Relaxed surfaces of ZrCo2Si2 (P4/nmm)

Miller indices refer to the conventional cell with roughly a = 3.8 Å, c = 9.2 Å. A slab's termination, or an adsorbate's site, needn't be the most stable one. Unless it was free, the lattice is the bulk crystal's, which may come from another functional.

A (112) slab (20 Co, 20 Si and 10 Zr atoms), relaxed in r2SCAN:
50
Lattice="5.3591 0 0 0 10.6953 0 0 0 25.3995" pbc="T T F"
Co 0 3.044 7.536
Si 0 8.444 7.589
Si 1.502 1.506 7.951
Si 3.858 1.506 7.951
Co 1.333 6.771 8.203
Co 4.026 6.771 8.203
Zr 2.68 9.289 8.21
Co 0 10.547 8.24
Zr 2.68 4.194 8.344
Si 0 4.997 8.551
Co 2.68 1.713 9.898
Si 2.68 7.077 9.944
Si 1.234 0.051 10.173
Si 4.125 0.051 10.173
Zr 0 2.685 10.229
Co 1.309 5.339 10.441
Co 4.05 5.339 10.441
Zr 0 8.052 10.446
Co 2.68 9.122 10.826
Si 2.68 3.612 10.998
Co 0 0.235 12.02
Si 0 5.809 12.248
Zr 2.68 1.264 12.634
Co 1.285 3.982 12.7
Co 4.074 3.982 12.7
Si 1.399 9.33 12.7
Si 3.96 9.33 12.7
Zr 2.68 6.7 12.766
Si 0 2.155 13.152
Co 0 7.729 13.379
Si 2.68 4.352 14.402
Co 2.68 9.537 14.573
Co 1.309 2.625 14.958
Co 4.05 2.625 14.958
Zr 0 10.607 14.954
Zr 0 5.279 15.17
Si 1.234 7.913 15.226
Si 4.125 7.913 15.226
Si 2.68 0.887 15.455
Co 2.68 6.251 15.502
Si 0 2.967 16.849
Zr 2.68 3.77 17.055
Co 1.333 1.193 17.197
Co 4.026 1.193 17.197
Co 0 8.112 17.16
Zr 2.68 9.37 17.189
Si 1.502 6.458 17.449
Si 3.858 6.458 17.449
Si 0 10.215 17.811
Co 0 4.92 17.863

A (103) slab (20 Co, 20 Si and 10 Zr atoms), relaxed in r2SCAN:
50
Lattice="3.7895 0 0 0 14.6598 0 0 0 25.7665" pbc="T T F"
Co 0.947 13.456 7.398
Si 0.947 1.071 7.521
Co 2.842 8.13 7.749
Si 2.842 5.891 7.944
Zr 2.842 11.165 8.195
Co 2.842 1.823 8.319
Si 0.947 8.974 8.367
Si 2.842 14.18 8.433
Zr 0.947 3.768 8.466
Co 0.947 6.658 8.809
Si 0.947 12.821 9.507
Co 0.947 10.599 9.905
Co 2.842 5.234 10.11
Si 2.842 2.946 10.265
Zr 2.842 8.145 10.428
Zr 0.947 0.874 10.505
Co 2.842 13.238 10.559
Si 0.947 6.069 11.045
Si 2.842 11.044 11.071
Co 0.947 3.76 11.248
Si 0.947 9.72 11.928
Co 2.842 2.203 12.359
Si 2.842 14.569 12.376
Co 0.947 7.666 12.683
Zr 0.947 12.458 12.744
Zr 2.842 5.074 13.022
Co 2.842 9.865 13.083
Co 0.947 0.668 13.407
Si 0.947 2.963 13.39
Si 2.842 7.811 13.839
Co 2.842 13.771 14.518
Si 0.947 6.488 14.695
Si 2.842 11.462 14.722
Co 0.947 4.293 15.207
Zr 2.842 1.998 15.262
Zr 0.947 9.386 15.339
Si 0.947 14.586 15.501
Co 0.947 12.297 15.656
Co 2.842 6.933 15.861
Si 2.842 4.71 16.26
Co 2.842 10.873 16.958
Si 0.947 3.351 17.334
Zr 2.842 13.764 17.3
Co 0.947 1.049 17.447
Si 2.842 8.557 17.399
Zr 0.947 6.366 17.572
Si 0.947 11.641 17.822
Co 0.947 9.401 18.017
Si 2.842 1.801 18.246
Co 2.842 4.075 18.369

A (101) slab (12 Co, 12 Si and 6 Zr atoms), relaxed in r2SCAN:
30
Lattice="3.7895 0 0 0 10.0014 0 0 0 25.5506" pbc="T T F"
Zr 0.947 6.157 7.967
Si 0.947 3.343 8.244
Co 2.842 8.006 8.585
Co 2.842 4.414 8.691
Si 0.947 9.126 8.714
Co 0.947 1.301 9.256
Si 2.842 2.454 9.89
Si 2.842 6.251 9.922
Co 0.947 7.428 10.288
Zr 2.842 9.544 10.945
Zr 0.947 4.522 11.032
Si 0.947 1.671 11.424
Co 2.842 6.813 12.02
Co 2.842 2.456 12.324
Si 0.947 8.086 12.461
Si 2.842 4.738 13.09
Co 0.947 0.366 13.227
Co 0.947 6.011 13.531
Si 2.842 1.152 14.127
Zr 2.842 8.302 14.518
Zr 0.947 3.28 14.606
Co 2.842 5.396 15.263
Si 0.947 6.573 15.629
Si 0.947 0.369 15.661
Co 2.842 1.521 16.294
Si 2.842 3.698 16.836
Co 0.947 8.41 16.86
Co 0.947 4.818 16.965
Si 2.842 9.481 17.306
Zr 2.842 6.667 17.584

A (001) slab (8 Co, 8 Si and 4 Zr atoms), relaxed in r2SCAN with the first 10 atoms held:
20
Lattice="3.7895 0 0 0 3.7895 0 0 0 32.4294" pbc="T T F"
Si 0.947 0.947 12.087
Co 2.842 0.947 13.32
Co 0.947 2.842 13.32
Si 2.842 2.842 14.553
Zr 0.947 0.947 15.674
Co 2.842 2.842 16.756
Si 2.842 0.947 17.948
Si 0.947 2.842 17.948
Co 0.947 0.947 19.141
Zr 2.842 2.842 20.223
Co 2.842 2.842 7.409
Si 2.842 0.947 8.625
Si 0.947 2.842 8.625
Co 0.947 0.947 9.887
Zr 2.842 2.842 10.953
Si 0.947 0.947 21.302
Co 2.842 0.947 22.617
Co 0.947 2.842 22.617
Si 2.842 2.842 23.93
Zr 0.947 0.947 24.514
